Relaxed structures from a DFT study of NH3 adsorbed on β-Si3N4(0001) with 6.0 NH2 and 6.0 NH per nm²

They can include metastable forms and reference structures, such as a clean host or a free molecule. Learned potentials proposed many of the starting structures, and made any amorphous part.

A slab (H48N70Si45), relaxed in r2SCAN+rVV10 with the first 60 atoms held:
163
Lattice="13.1581 0 0 -6.5791 11.3953 0 0 0 26" pbc="T T F"
H 10.907 0.976 5
H 6.859 1.361 5
H 1.971 1.461 5
H 4.328 4.775 5
H 0.28 5.159 5
H 8.55 5.26 5
H -2.251 8.573 5
H 6.859 8.957 5
H 1.971 9.058 5
H 4.546 1.866 5.36
H -0.657 2.727 5.36
H 9.268 3.005 5.359
H -2.033 5.664 5.36
H 5.922 6.525 5.36
H 2.689 6.803 5.359
H 4.546 9.463 5.36
H -0.657 10.323 5.36
H -3.89 10.602 5.359
N 8.772 0 6.197
Si 10.487 0.212 6.197
Si 7.731 1.379 6.197
Si 1.52 2.207 6.197
N -0.203 2.392 6.197
N 4.609 2.426 6.197
N 8.752 2.779 6.197
N 2.193 3.798 6.197
Si 3.908 4.011 6.197
Si 1.152 5.177 6.197
Si 8.099 6.006 6.197
N -1.97 6.225 6.197
N 6.376 6.191 6.197
N 2.173 6.577 6.197
N -4.386 7.597 6.197
Si -2.672 7.809 6.197
Si 7.731 8.975 6.197
Si 1.52 9.804 6.197
N -0.203 9.989 6.197
N 4.609 10.023 6.197
N -4.406 10.375 6.197
N 4.386 0 7.649
N 10.985 1.02 7.649
N 1.97 1.372 7.649
N 6.782 1.406 7.649
Si 5.059 1.591 7.649
Si -1.152 2.42 7.649
Si 9.251 3.586 7.649
N -2.193 3.799 7.649
N 4.406 4.818 7.649
N 0.203 5.205 7.649
N 8.549 5.171 7.649
Si -1.52 5.389 7.649
Si 5.427 6.218 7.649
Si 2.672 7.384 7.649
N 4.386 7.597 7.649
N -2.173 8.617 7.649
N 1.97 8.969 7.649
N 6.782 9.003 7.649
Si 5.059 9.188 7.649
Si -1.152 10.017 7.649
Si -3.908 11.183 7.649
N 8.772 0 9.132
Si 10.493 0.2 9.102
Si 7.738 1.391 9.101
Si 1.506 2.208 9.101
N -0.219 2.392 9.095
N 4.617 2.413 9.094
N 8.76 2.792 9.095
N 2.193 3.799 9.13
Si 3.914 3.999 9.103
Si 1.159 5.189 9.102
Si 8.085 6.006 9.102
N -1.962 6.212 9.095
N 6.36 6.191 9.095
N 2.181 6.591 9.095
N -4.386 7.597 9.132
Si -2.665 7.797 9.102
Si 7.738 8.987 9.102
Si 1.506 9.804 9.102
N -0.219 9.989 9.095
N 4.617 10.01 9.095
N -4.398 10.388 9.095
N 4.386 0 10.649
N 10.99 1.003 10.557
N 1.952 1.375 10.555
N 6.794 1.421 10.556
Si 5.074 1.587 10.555
Si -1.164 2.409 10.556
Si 9.246 3.602 10.557
N -2.194 3.799 10.649
N 4.413 4.8 10.557
N 0.215 5.218 10.556
N 8.53 5.175 10.557
Si -1.504 5.386 10.557
Si 5.416 6.207 10.557
Si 2.667 7.399 10.558
N 4.386 7.597 10.649
N -2.168 8.6 10.557
N 1.952 8.973 10.557
N 6.795 9.018 10.557
Si 5.075 9.184 10.557
Si -1.163 10.005 10.556
Si -3.912 11.197 10.556
N -0.16 2.419 11.939
N 4.556 2.45 11.938
N 8.755 2.724 11.938
N 6.422 6.222 11.939
N -2.016 6.252 11.939
N 2.174 6.523 11.94
N -0.157 10.017 11.938
N 4.562 10.049 11.939
N -4.405 10.324 11.94
Si 10.477 0.226 12.019
Si 7.725 1.361 12.016
Si 1.535 2.211 12.014
Si 3.895 4.029 12.022
Si 1.144 5.16 12.019
Si 8.116 6.009 12.02
Si -2.681 7.824 12.02
Si 7.723 8.961 12.02
Si 1.537 9.804 12.02
N 8.772 -0.001 12.185
N 2.191 3.797 12.172
N -4.386 7.598 12.185
H 4.119 1.812 12.601
H 9.514 2.675 12.618
H -0.494 3.104 12.618
H -2.43 5.619 12.623
H 2.93 6.471 12.623
H 6.083 6.901 12.619
H 4.143 9.416 12.619
H -3.65 10.28 12.623
H -0.499 10.691 12.622
N 10.915 1.13 13.427
N 6.716 1.302 13.422
N 2.086 1.381 13.436
N 4.326 4.924 13.433
N 0.148 5.083 13.43
N 8.678 5.175 13.426
N -2.24 8.727 13.428
N 6.722 8.891 13.427
N 2.099 8.974 13.427
H 6.052 2.057 13.523
H 5.303 5.155 13.547
H 1.746 0.436 13.555
H 11.893 1.343 13.556
H 8.371 4.221 13.553
H -0.515 5.831 13.573
H 1.798 8.019 13.56
H -1.258 8.923 13.56
H 6.051 9.634 13.56
H 10.49 0.8 14.283
H 7.211 1.121 14.285
H 1.944 1.931 14.275
H 3.932 4.545 14.286
H 0.656 4.87 14.278
H 8.609 5.706 14.283
H -2.667 8.393 14.282
H 7.214 8.677 14.283
H 2.038 9.506 14.283
H 4.006 1.936 14.962
N 4.101 2.584 15.74
H 5.061 2.913 15.725
H 4.005 2.031 16.585

A slab (H48N70Si45), relaxed in r2SCAN+rVV10 with the first 60 atoms held:
163
Lattice="13.1581 0 0 -6.5791 11.3953 0 0 0 26" pbc="T T F"
H 10.907 0.976 5
H 6.859 1.361 5
H 1.971 1.461 5
H 4.328 4.775 5
H 0.28 5.159 5
H 8.55 5.26 5
H -2.251 8.573 5
H 6.859 8.957 5
H 1.971 9.058 5
H 4.546 1.866 5.36
H -0.657 2.727 5.36
H 9.268 3.005 5.359
H -2.033 5.664 5.36
H 5.922 6.525 5.36
H 2.689 6.803 5.359
H 4.546 9.463 5.36
H -0.657 10.323 5.36
H -3.89 10.602 5.359
N 8.772 0 6.197
Si 10.487 0.212 6.197
Si 7.731 1.379 6.197
Si 1.52 2.207 6.197
N -0.203 2.392 6.197
N 4.609 2.426 6.197
N 8.752 2.779 6.197
N 2.193 3.798 6.197
Si 3.908 4.011 6.197
Si 1.152 5.177 6.197
Si 8.099 6.006 6.197
N -1.97 6.225 6.197
N 6.376 6.191 6.197
N 2.173 6.577 6.197
N -4.386 7.597 6.197
Si -2.672 7.809 6.197
Si 7.731 8.975 6.197
Si 1.52 9.804 6.197
N -0.203 9.989 6.197
N 4.609 10.023 6.197
N -4.406 10.375 6.197
N 4.386 0 7.649
N 10.985 1.02 7.649
N 1.97 1.372 7.649
N 6.782 1.406 7.649
Si 5.059 1.591 7.649
Si -1.152 2.42 7.649
Si 9.251 3.586 7.649
N -2.193 3.799 7.649
N 4.406 4.818 7.649
N 0.203 5.205 7.649
N 8.549 5.171 7.649
Si -1.52 5.389 7.649
Si 5.427 6.218 7.649
Si 2.672 7.384 7.649
N 4.386 7.597 7.649
N -2.173 8.617 7.649
N 1.97 8.969 7.649
N 6.782 9.003 7.649
Si 5.059 9.188 7.649
Si -1.152 10.017 7.649
Si -3.908 11.183 7.649
N 8.772 0 9.132
Si 10.493 0.2 9.102
Si 7.737 1.39 9.102
Si 1.506 2.207 9.103
N -0.219 2.392 9.094
N 4.617 2.413 9.095
N 8.76 2.792 9.095
N 2.193 3.798 9.129
Si 3.914 3.998 9.102
Si 1.159 5.188 9.101
Si 8.085 6.006 9.102
N -1.963 6.211 9.095
N 6.36 6.19 9.095
N 2.181 6.591 9.095
N -4.386 7.597 9.132
Si -2.665 7.798 9.102
Si 7.738 8.987 9.102
Si 1.506 9.805 9.102
N -0.219 9.988 9.095
N 4.618 10.01 9.095
N -4.398 10.389 9.095
N 4.386 -0.001 10.649
N 10.991 1.002 10.556
N 1.95 1.375 10.557
N 6.794 1.42 10.557
Si 5.074 1.587 10.558
Si -1.163 2.409 10.555
Si 9.246 3.602 10.556
N -2.193 3.799 10.649
N 4.411 4.801 10.556
N 0.214 5.219 10.555
N 8.532 5.175 10.557
Si -1.505 5.386 10.556
Si 5.416 6.206 10.557
Si 2.668 7.401 10.556
N 4.387 7.597 10.649
N -2.167 8.598 10.557
N 1.952 8.973 10.557
N 6.795 9.017 10.557
Si 5.075 9.183 10.556
Si -1.163 10.005 10.557
Si -3.912 11.198 10.557
N -0.157 2.427 11.938
N 4.561 2.452 11.94
N 8.754 2.724 11.938
N -2.015 6.25 11.94
N 6.421 6.216 11.939
N 2.175 6.526 11.939
N -0.158 10.017 11.939
N 4.56 10.048 11.938
N -4.402 10.319 11.938
Si 10.474 0.225 12.016
Si 7.722 1.363 12.021
Si 1.541 2.208 12.023
Si 3.896 4.025 12.02
Si 1.147 5.162 12.014
Si 8.116 6.006 12.02
Si -2.681 7.823 12.02
Si 7.725 8.959 12.019
Si 1.537 9.806 12.019
N 8.771 0 12.185
N 2.192 3.801 12.172
N -4.385 7.595 12.185
H 4.137 1.824 12.624
H 9.508 2.683 12.622
H -0.491 3.124 12.601
H -2.43 5.617 12.623
H 2.935 6.472 12.618
H 6.08 6.891 12.623
H 4.139 9.415 12.618
H -3.644 10.273 12.619
H -0.496 10.696 12.62
N 10.928 1.129 13.422
N 6.722 1.292 13.427
N 2.098 1.387 13.434
N 4.327 4.926 13.431
N 0.154 5.1 13.437
N 8.677 5.173 13.428
N -2.241 8.724 13.427
N 6.722 8.89 13.426
N 2.099 8.975 13.427
H 1.81 0.424 13.542
H 11.915 1.326 13.52
H 6.045 2.03 13.56
H 8.356 4.224 13.561
H 5.307 5.126 13.573
H -0.494 5.868 13.556
H 1.796 8.02 13.556
H -1.262 8.935 13.561
H 6.05 9.633 13.553
H 10.526 0.79 14.285
H 7.213 1.078 14.284
H 1.953 1.913 14.288
H 3.891 4.59 14.279
H 0.704 4.953 14.275
H 8.603 5.71 14.282
H -2.673 8.407 14.283
H 7.217 8.685 14.283
H 2.026 9.506 14.283
H -0.342 3.166 14.962
H -0.063 1.747 15.707
N 0.162 2.735 15.733
H -0.252 3.098 16.585

A slab (H48N70Si45), relaxed in r2SCAN+rVV10 with the first 60 atoms held:
163
Lattice="13.1581 0 0 -6.5791 11.3953 0 0 0 26" pbc="T T F"
H 10.907 0.976 5
H 6.859 1.361 5
H 1.971 1.461 5
H 4.328 4.775 5
H 0.28 5.159 5
H 8.55 5.26 5
H -2.251 8.573 5
H 6.859 8.957 5
H 1.971 9.058 5
H 4.546 1.866 5.36
H -0.657 2.727 5.36
H 9.268 3.005 5.359
H -2.033 5.664 5.36
H 5.922 6.525 5.36
H 2.689 6.803 5.359
H 4.546 9.463 5.36
H -0.657 10.323 5.36
H -3.89 10.602 5.359
N 8.772 0 6.197
Si 10.487 0.212 6.197
Si 7.731 1.379 6.197
Si 1.52 2.207 6.197
N -0.203 2.392 6.197
N 4.609 2.426 6.197
N 8.752 2.779 6.197
N 2.193 3.798 6.197
Si 3.908 4.011 6.197
Si 1.152 5.177 6.197
Si 8.099 6.006 6.197
N -1.97 6.225 6.197
N 6.376 6.191 6.197
N 2.173 6.577 6.197
N -4.386 7.597 6.197
Si -2.672 7.809 6.197
Si 7.731 8.975 6.197
Si 1.52 9.804 6.197
N -0.203 9.989 6.197
N 4.609 10.023 6.197
N -4.406 10.375 6.197
N 4.386 0 7.649
N 10.985 1.02 7.649
N 1.97 1.372 7.649
N 6.782 1.406 7.649
Si 5.059 1.591 7.649
Si -1.152 2.42 7.649
Si 9.251 3.586 7.649
N -2.193 3.799 7.649
N 4.406 4.818 7.649
N 0.203 5.205 7.649
N 8.549 5.171 7.649
Si -1.52 5.389 7.649
Si 5.427 6.218 7.649
Si 2.672 7.384 7.649
N 4.386 7.597 7.649
N -2.173 8.617 7.649
N 1.97 8.969 7.649
N 6.782 9.003 7.649
Si 5.059 9.188 7.649
Si -1.152 10.017 7.649
Si -3.908 11.183 7.649
N 8.772 -0.001 9.132
Si 10.493 0.2 9.102
Si 7.738 1.39 9.102
Si 1.506 2.208 9.101
N -0.219 2.392 9.095
N 4.616 2.413 9.094
N 8.759 2.792 9.095
N 2.193 3.799 9.131
Si 3.914 4 9.105
Si 1.159 5.189 9.103
Si 8.084 6.007 9.102
N -1.962 6.212 9.095
N 6.36 6.191 9.094
N 2.182 6.591 9.096
N -4.386 7.597 9.131
Si -2.665 7.797 9.102
Si 7.737 8.987 9.102
Si 1.506 9.803 9.103
N -0.218 9.988 9.095
N 4.618 10.011 9.095
N -4.398 10.388 9.094
N 10.989 1.004 10.556
N 1.95 1.372 10.556
N 6.793 1.419 10.556
Si 5.073 1.585 10.554
Si -1.166 2.411 10.554
Si 9.245 3.604 10.555
N -2.195 3.801 10.646
N 4.413 4.8 10.56
N 0.217 5.221 10.558
N 8.53 5.176 10.557
Si -1.503 5.387 10.557
Si 5.416 6.207 10.556
Si 2.669 7.399 10.56
N 4.387 7.598 10.648
N -2.167 8.598 10.557
N 1.95 8.972 10.559
N 6.796 9.021 10.557
Si 5.075 9.185 10.557
Si -1.162 10.004 10.556
Si -3.911 11.196 10.554
N -2.193 11.393 10.646
N -0.162 2.429 11.936
N 4.553 2.444 11.933
N 8.754 2.726 11.936
N -2.016 6.25 11.941
N 6.424 6.231 11.935
N 2.183 6.519 11.942
N -0.158 10.019 11.939
N 4.559 10.051 11.938
N -4.399 10.323 11.94
Si 10.474 0.229 12.019
Si 7.723 1.365 12.017
Si 1.533 2.213 12.01
Si 3.9 4.025 12.029
Si 1.149 5.16 12.021
Si 8.117 6.011 12.019
Si -2.679 7.823 12.02
Si 7.725 8.961 12.02
Si 1.536 9.806 12.021
N 8.769 0.002 12.185
N 2.193 3.794 12.175
N -4.384 7.6 12.185
H 4.162 1.81 12.625
H 9.509 2.682 12.62
H -0.494 3.117 12.611
H -2.435 5.617 12.622
H 2.936 6.465 12.629
H 6.086 6.912 12.615
H 4.14 9.418 12.618
H -3.639 10.269 12.617
H -0.503 10.689 12.625
N 10.915 1.132 13.425
N 6.723 1.316 13.433
N 2.041 1.367 13.446
N 4.355 4.904 13.442
N 0.15 5.088 13.432
N 8.675 5.176 13.426
N -2.238 8.727 13.428
N 6.723 8.896 13.426
N 2.099 8.975 13.427
H 1.717 0.408 13.495
H 11.893 1.35 13.547
H 5.335 5.154 13.478
H 6.094 2.098 13.56
H 8.355 4.226 13.555
H -0.518 5.835 13.558
H 1.806 8.018 13.558
H -1.256 8.921 13.564
H 6.048 9.634 13.558
H 10.498 0.8 14.284
H 7.255 1.138 14.276
H 1.74 1.875 14.27
H 4.109 4.399 14.289
H 0.671 4.915 14.281
H 8.593 5.709 14.281
H -2.67 8.399 14.281
H 7.208 8.673 14.284
H 2.04 9.505 14.285
H 3.796 1.756 14.896
N 4.251 2.313 15.618
H 5.147 1.873 15.793
H 3.707 2.186 16.465
